Relaxed crystal structures

Pr2WN4 (Fddd), relaxed in r2SCAN:
{"group": "Fddd", "origin": 2, "cell": {"a": 6.737, "b": 10.619, "c": 13.089}, "sites": [["Pr", "16f", 0.125, 0.4349, 0.125], ["W", "8a", 0.125, 0.125, 0.125], ["N", "32h", 0.0332, 0.2617, 0.4476]]}
